Relaxed structures: Ce(001) on LiYF4(101) (scheelite structure)

The metal film is strained to fit the substrate, and the learned potential PET-MAD placed it. DFT then relaxed the substrate's upper half and the film's two nearest planes, with the rest of the film rigid.

The interface (24 Ce, 32 F, 8 Li and 8 Y atoms), relaxed in r2SCAN+rVV10:
72
Lattice="-4.4225 4.712 0 -8.5021 -4.712 0 0 0 28.9805" pbc="T T F"
F -7.404 -1.295 5.5
F -5.364 3.417 5.5
Li -12.363 -0.539 6.134
Li -5.9 -0.539 6.134
F -9.362 0.321 6.428
F -2.9 0.321 6.428
F -11.083 -1.735 6.702
F -4.621 -1.735 6.702
F -7.567 -3.621 6.956
Y -8.837 -1.708 7.017
F -5.528 1.091 6.956
Y -6.797 3.004 7.017
F -6.918 -1.301 8.118
Y -10.042 1.52 8.127
Y -3.58 1.52 8.127
F -4.878 3.411 8.118
F -9.811 -3.22 8.408
F -7.771 1.492 8.408
F -9.506 -0.545 8.845
F -3.044 -0.545 8.845
Li -6.805 0.149 9.305
Li -0.343 0.149 9.305
F -7.224 -3.703 9.685
F -5.184 1.01 9.685
F -5.207 -2.147 10.091
F -3.137 2.606 10.072
Li -9.977 -1.331 10.445
Li -3.565 -1.295 10.488
F -7.367 -0.622 10.94
F -5.173 4.157 11.016
F -7.021 2.093 11.38
F -9.099 -2.596 11.492
F -3.323 0.241 11.549
Y -6.82 -2.668 11.629
Y -4.734 2.052 11.601
F -9.951 0.09 11.711
F -4.9 -2.361 12.742
F -5.653 0.458 12.797
Y -7.912 0.594 12.835
Y -1.545 0.59 12.881
F -2.915 2.422 12.912
F -7.769 -4.122 13.076
Li -10.858 -0.607 13.218
F -5.522 3.177 13.418
F -7.304 -1.456 13.478
Li -4.774 -0.852 13.704
F -3.206 -0.136 14.203
F -9.509 -0.094 14.319
Ce -6.451 2.797 15.83
Ce -10.558 -1.779 16.243
Ce -6.777 -1.249 16.291
Ce -4.14 1.079 16.328
Ce -8.536 1.147 16.354
Ce -8.498 -3.498 16.451
Ce -4.198 -1.2 18.58
Ce -2.124 0.864 18.622
Ce -10.74 1.025 18.597
Ce -4.338 3.484 18.612
Ce -6.401 1.082 18.689
Ce -8.621 -1.16 18.79
Ce -8.49 -3.581 21.026
Ce -10.701 -1.225 21.026
Ce -6.393 -1.225 21.026
Ce -8.604 1.131 21.026
Ce -4.296 1.131 21.026
Ce -6.507 3.487 21.026
Ce -8.547 -1.225 23.337
Ce -4.239 -1.225 23.337
Ce -10.758 1.131 23.337
Ce -6.45 1.131 23.337
Ce -2.142 1.131 23.337
Ce -4.353 3.487 23.337

The substrate's slab alone (32 F, 8 Li and 8 Y atoms), relaxed in r2SCAN+rVV10:
48
Lattice="-4.4225 4.712 0 -8.5021 -4.712 0 0 0 28.9805" pbc="T T F"
F -7.404 -1.295 5.5
F -5.364 3.417 5.5
Li -12.363 -0.539 6.134
Li -5.9 -0.539 6.134
F -9.362 0.321 6.428
F -2.9 0.321 6.428
F -11.083 -1.735 6.702
F -4.621 -1.735 6.702
F -7.567 -3.621 6.956
Y -8.837 -1.708 7.017
F -5.528 1.091 6.956
Y -6.797 3.004 7.017
F -6.918 -1.301 8.118
Y -10.042 1.52 8.127
Y -3.58 1.52 8.127
F -4.878 3.411 8.118
F -9.811 -3.22 8.408
F -7.771 1.492 8.408
F -9.506 -0.545 8.845
F -3.044 -0.545 8.845
Li -6.805 0.149 9.305
Li -0.343 0.149 9.305
F -7.224 -3.703 9.685
F -5.184 1.01 9.685
F -5.194 -2.167 10.107
F -3.154 2.562 10.095
Li -10.013 -1.344 10.459
Li -3.554 -1.336 10.46
F -7.356 -0.613 10.908
F -5.286 4.098 10.925
F -9.073 -2.662 11.373
F -7.021 2.058 11.361
F -3.452 0.144 11.639
Y -6.803 -2.676 11.655
F -9.958 0.112 11.686
Y -4.745 2.035 11.655
Y -7.998 0.554 12.741
F -4.85 -2.253 12.813
Y -1.551 0.535 12.758
F -2.808 2.453 12.828
F -7.804 -4.126 13.085
F -5.759 0.567 13.059
F -7.473 -1.467 13.344
F -5.445 3.225 13.353
Li -10.882 -0.593 13.561
Li -4.514 -0.629 13.656
F -3.001 0.119 14.258
F -9.409 0.157 14.274

The strained film alone (24 Ce atoms), relaxed in r2SCAN+rVV10:
24
Lattice="-4.4225 4.712 0 -8.5021 -4.712 0 0 0 28.9805" pbc="T T F"
Ce -6.406 3 16.146
Ce -8.59 -3.091 16.155
Ce -6.651 -1.154 16.19
Ce -8.35 1.066 16.193
Ce -10.752 -1.422 16.326
Ce -4.244 1.331 16.322
Ce -4.234 -1.196 18.556
Ce -2.144 0.95 18.623
Ce -10.752 1.101 18.57
Ce -4.359 3.658 18.62
Ce -8.598 -1.141 18.73
Ce -6.396 1.063 18.731
Ce -8.49 -3.581 21.026
Ce -10.701 -1.225 21.026
Ce -6.393 -1.225 21.026
Ce -8.604 1.131 21.026
Ce -4.296 1.131 21.026
Ce -6.507 3.487 21.026
Ce -8.547 -1.225 23.337
Ce -4.239 -1.225 23.337
Ce -10.758 1.131 23.337
Ce -6.45 1.131 23.337
Ce -2.142 1.131 23.337
Ce -4.353 3.487 23.337

The substrate's slab alone (32 F, 8 Li and 8 Y atoms), relaxed in r2SCAN+rVV10:
48
Lattice="-4.4225 4.712 0 -8.5021 -4.712 0 0 0 28.9805" pbc="T T F"
F -7.404 -1.295 5.5
F -5.364 3.417 5.5
Li -12.363 -0.539 6.134
Li -5.9 -0.539 6.134
F -9.362 0.321 6.428
F -2.9 0.321 6.428
F -11.083 -1.735 6.702
F -4.621 -1.735 6.702
F -7.567 -3.621 6.956
Y -8.837 -1.708 7.017
F -5.528 1.091 6.956
Y -6.797 3.004 7.017
F -6.918 -1.301 8.118
Y -10.042 1.52 8.127
Y -3.58 1.52 8.127
F -4.878 3.411 8.118
F -9.811 -3.22 8.408
F -7.771 1.492 8.408
F -9.506 -0.545 8.845
F -3.044 -0.545 8.845
Li -6.805 0.149 9.305
Li -0.343 0.149 9.305
F -7.224 -3.703 9.685
F -5.184 1.01 9.685
F -5.2 -2.143 10.095
F -3.16 2.569 10.095
Li -10.023 -1.323 10.461
Li -3.561 -1.323 10.461
F -7.337 -0.595 10.921
F -5.297 4.117 10.921
F -9.072 -2.641 11.363
F -7.032 2.071 11.363
Y -6.799 -2.66 11.648
F -9.929 0.154 11.645
F -3.466 0.154 11.645
Y -4.759 2.052 11.648
F -4.853 -2.234 12.818
Y -8.011 0.562 12.751
Y -1.549 0.562 12.751
F -2.813 2.478 12.818
F -7.803 -4.119 13.068
F -5.763 0.594 13.068
F -7.485 -1.462 13.344
F -5.445 3.25 13.344
Li -10.948 -0.603 13.632
Li -4.486 -0.603 13.632
F -9.447 0.153 14.266
F -2.985 0.153 14.266

The strained film alone (24 Ce atoms), relaxed in r2SCAN+rVV10:
24
Lattice="-4.4225 4.712 0 -8.5021 -4.712 0 0 0 28.9805" pbc="T T F"
Ce -8.003 -3.935 16.017
Ce -10.267 -0.985 16.022
Ce -5.962 -0.978 16.04
Ce -8.118 0.778 16.03
Ce -3.805 0.784 16.016
Ce -6.069 3.729 16.035
Ce -8.087 -1.402 18.425
Ce -3.782 -1.39 18.441
Ce -10.289 1.209 18.433
Ce -5.99 1.217 18.441
Ce -1.674 1.216 18.427
Ce -3.894 3.306 18.422
Ce -8.023 -3.62 20.825
Ce -10.235 -1.264 20.825
Ce -5.926 -1.264 20.825
Ce -8.138 1.092 20.825
Ce -3.83 1.092 20.825
Ce -6.041 3.448 20.825
Ce -8.081 -1.264 23.136
Ce -3.772 -1.264 23.136
Ce -10.292 1.092 23.136
Ce -5.984 1.092 23.136
Ce -1.675 1.092 23.136
Ce -3.887 3.448 23.136
